Relaxed point defects in ScGaTe3 (Cmc21)

Each is one defect in a periodic cell, named by the atoms that it adds and removes. Nearby atoms may have rearranged, and its site needn't be the most stable one. Unless it was free, the lattice is the bulk crystal's, which may come from another functional.

One interstitial H atom (Ga10HSc10Te30, charge +1), relaxed in r2SCAN+rVV10:
51
Lattice="8.2756 0 -6.8701 6.2067 10.9492 0 12.4135 0 6.8701" pbc="T T T"
Sc 8.28 3.619 -5.049
Sc 12.404 3.627 -5.048
Ga 12.381 8.382 -4.515
Ga 16.508 8.376 -4.505
Te 10.335 2.228 -3.61
Te 14.46 2.243 -3.603
Te 6.174 2.257 -3.635
Te 10.283 9.646 -3.461
Te 18.581 9.655 -3.45
Te 14.435 9.652 -3.441
Te 8.248 5.987 -3.301
Te 12.388 6.01 -3.302
Te 16.52 5.995 -3.307
Sc 10.312 7.338 -1.675
Sc 14.458 7.319 -1.653
Sc 18.584 7.339 -1.685
Sc 6.189 7.303 -1.64
Ga 6.202 2.575 -1.064
Ga 18.615 2.586 -1.067
Ga 10.316 2.55 -1.044
Ga 14.466 2.594 -1.046
Te 8.245 8.703 -0.203
Te 12.382 8.703 -0.217
Te 16.532 8.718 -0.214
Te 20.668 8.688 -0.223
Te 24.794 8.683 -0.214
Te 4.151 1.257 0.011
Te 8.245 1.28 0.008
Te 12.412 1.307 0.048
Te 16.534 1.321 0.024
Te 20.649 1.257 0.014
Te 6.162 4.942 0.137
Te 10.237 4.969 0.084
Te 14.453 4.964 0.144
Te 18.688 4.976 0.095
Te 22.751 4.963 0.181
Sc 12.236 3.713 1.676
Sc 16.67 3.719 1.678
Sc 8.216 3.63 1.798
Ga 20.639 8.343 2.343
Ga 12.374 8.386 2.347
Ga 16.499 8.389 2.348
H 14.507 0.971 3.178
Te 10.318 2.253 3.237
Te 14.453 2.635 3.359
Te 14.432 9.647 3.435
Te 18.581 9.629 3.426
Te 12.377 5.998 3.541
Te 16.546 6.004 3.543
Sc 14.458 7.299 5.193
Ga 14.474 2.554 6.011

One interstitial H atom (Ga10HSc10Te30, charge -1), relaxed in r2SCAN+rVV10:
51
Lattice="8.2756 0 -6.8701 6.2067 10.9492 0 12.4135 0 6.8701" pbc="T T T"
Sc 8.294 3.636 -5.086
Sc 12.474 3.625 -5.102
Ga 16.542 8.312 -4.508
Ga 12.411 8.38 -4.533
Te 6.19 2.283 -3.655
Te 14.578 2.274 -3.703
Te 10.384 2.329 -3.623
Te 18.601 9.607 -3.457
Te 10.318 9.684 -3.513
Te 12.413 6.008 -3.353
Te 14.482 9.598 -3.429
Te 16.562 5.93 -3.348
Te 8.298 5.999 -3.306
Sc 14.501 7.213 -1.652
Sc 18.615 7.233 -1.701
Sc 10.361 7.388 -1.729
Sc 6.212 7.252 -1.628
Ga 14.517 2.538 -1.134
Ga 6.216 2.568 -1.089
Ga 10.369 2.636 -1.048
Ga 18.628 2.552 -0.815
Te 16.56 8.608 -0.204
Te 20.666 8.647 -0.226
Te 8.271 8.687 -0.207
Te 12.448 8.674 -0.215
Te 24.811 8.664 -0.233
Te 8.287 1.24 -0.136
Te 12.435 1.242 -0.131
Te 4.134 1.306 -0.044
Te 10.353 5.1 0.009
Te 16.503 1.257 0.08
Te 20.754 1.262 0.098
Te 6.307 4.91 0.145
Te 14.395 4.88 0.127
Te 22.771 4.938 0.124
Te 18.597 4.985 0.237
H 10.354 2.775 1.241
Sc 8.584 3.489 1.69
Sc 12.115 3.487 1.696
Sc 16.47 3.62 1.794
Ga 20.663 8.351 2.344
Ga 12.387 8.314 2.353
Ga 16.53 8.317 2.37
Te 14.375 2.284 3.22
Te 14.455 9.606 3.405
Te 18.591 9.602 3.427
Te 10.342 2.263 3.546
Te 12.405 5.935 3.52
Te 16.543 5.957 3.592
Sc 14.446 7.262 5.191
Ga 14.457 2.571 5.773
